Relaxed structures: P4/nmm SnO(001) on Pbam Bi2Al4O9(010)

6 cells of SnO(001) on 2 of Bi2Al4O9(010), with [100] along [100]; the film is strained by +1.3% and −0.3% in the plane and +0.3% along its normal. The learned potential PET-MAD placed the film on the substrate, for up to three pairs of terminations. DFT then relaxed up to 6 Å on each side of the interface, with the rest of the substrate held and the rest of the film rigid, and the same atoms of each slab alone.

The strained slab of P4/nmm SnO(001) alone (60 O and 60 Sn atoms), relaxed in r2SCAN+rVV10:
120
Lattice="0 7.6954 0 -11.3532 0 0 0 0 35.84" pbc="T T F"
Sn -8.25 0.121 7.081
Sn -4.465 0.121 7.082
Sn -0.681 0.121 7.081
Sn -8.249 3.969 7.081
Sn -4.465 3.969 7.082
Sn -0.68 3.97 7.082
O -8.251 2.047 8.221
O -4.466 2.046 8.222
O -0.682 2.047 8.222
O -8.252 5.893 8.22
O -4.467 5.894 8.222
O -0.682 5.895 8.223
O -10.143 0.122 8.252
O -6.359 0.121 8.251
O -2.574 0.12 8.251
O -10.145 3.969 8.25
O -6.359 3.97 8.251
O -2.575 3.969 8.252
Sn -10.142 2.046 9.384
Sn -6.357 2.047 9.384
Sn -2.572 2.046 9.384
Sn -10.142 5.894 9.384
Sn -6.358 5.893 9.384
Sn -2.573 5.893 9.384
Sn -8.245 0.119 11.993
Sn -4.461 0.119 11.993
Sn -0.677 0.119 11.993
Sn -8.245 3.967 11.993
Sn -4.461 3.967 11.993
Sn -0.677 3.967 11.993
O -8.246 2.042 13.126
O -4.462 2.042 13.126
O -0.677 2.042 13.126
O -8.246 5.89 13.126
O -4.462 5.89 13.126
O -0.677 5.89 13.126
O -10.138 0.12 13.154
O -6.353 0.12 13.154
O -2.569 0.12 13.154
O -10.138 3.968 13.154
O -6.353 3.968 13.154
O -2.569 3.968 13.154
Sn -10.138 2.043 14.286
Sn -6.354 2.043 14.286
Sn -2.569 2.043 14.286
Sn -10.138 5.891 14.286
Sn -6.354 5.891 14.286
Sn -2.569 5.891 14.286
Sn -8.245 0.119 16.776
Sn -4.461 0.119 16.776
Sn -0.677 0.119 16.776
Sn -8.245 3.967 16.776
Sn -4.461 3.967 16.776
Sn -0.677 3.967 16.776
O -10.138 0.12 17.937
O -6.353 0.12 17.937
O -2.569 0.12 17.937
O -8.246 2.042 17.909
O -4.462 2.042 17.909
O -0.677 2.042 17.909
O -10.138 3.968 17.937
O -6.353 3.968 17.937
O -2.569 3.968 17.937
O -8.246 5.89 17.909
O -4.462 5.89 17.909
O -0.677 5.89 17.909
Sn -10.138 2.043 19.07
Sn -6.354 2.043 19.07
Sn -2.569 2.043 19.07
Sn -10.138 5.891 19.07
Sn -6.354 5.891 19.07
Sn -2.569 5.891 19.07
Sn -8.245 0.119 21.56
Sn -4.461 0.119 21.56
Sn -0.677 0.119 21.56
Sn -8.245 3.967 21.56
Sn -4.461 3.967 21.56
Sn -0.677 3.967 21.56
O -10.138 0.12 22.721
O -6.353 0.12 22.721
O -2.569 0.12 22.721
O -8.246 2.042 22.693
O -4.462 2.042 22.693
O -0.677 2.042 22.693
O -10.138 3.968 22.721
O -6.353 3.968 22.721
O -2.569 3.968 22.721
O -8.246 5.89 22.693
O -4.462 5.89 22.693
O -0.677 5.89 22.693
Sn -10.138 2.043 23.853
Sn -6.354 2.043 23.853
Sn -2.569 2.043 23.853
Sn -10.138 5.891 23.853
Sn -6.354 5.891 23.853
Sn -2.569 5.891 23.853
Sn -8.25 0.124 26.457
Sn -4.465 0.124 26.457
Sn -0.681 0.124 26.457
Sn -8.25 3.971 26.457
Sn -4.465 3.971 26.457
Sn -0.681 3.971 26.457
O -10.143 0.124 27.62
O -6.359 0.124 27.62
O -2.575 0.124 27.62
O -8.252 2.047 27.589
O -4.467 2.047 27.589
O -0.683 2.047 27.589
O -10.143 3.971 27.62
O -6.359 3.971 27.62
O -2.575 3.971 27.62
O -8.252 5.895 27.589
O -4.467 5.895 27.589
O -0.683 5.895 27.589
Sn -10.143 2.047 28.759
Sn -6.358 2.047 28.759
Sn -2.574 2.047 28.759
Sn -10.143 5.894 28.759
Sn -6.358 5.894 28.759
Sn -2.574 5.894 28.759
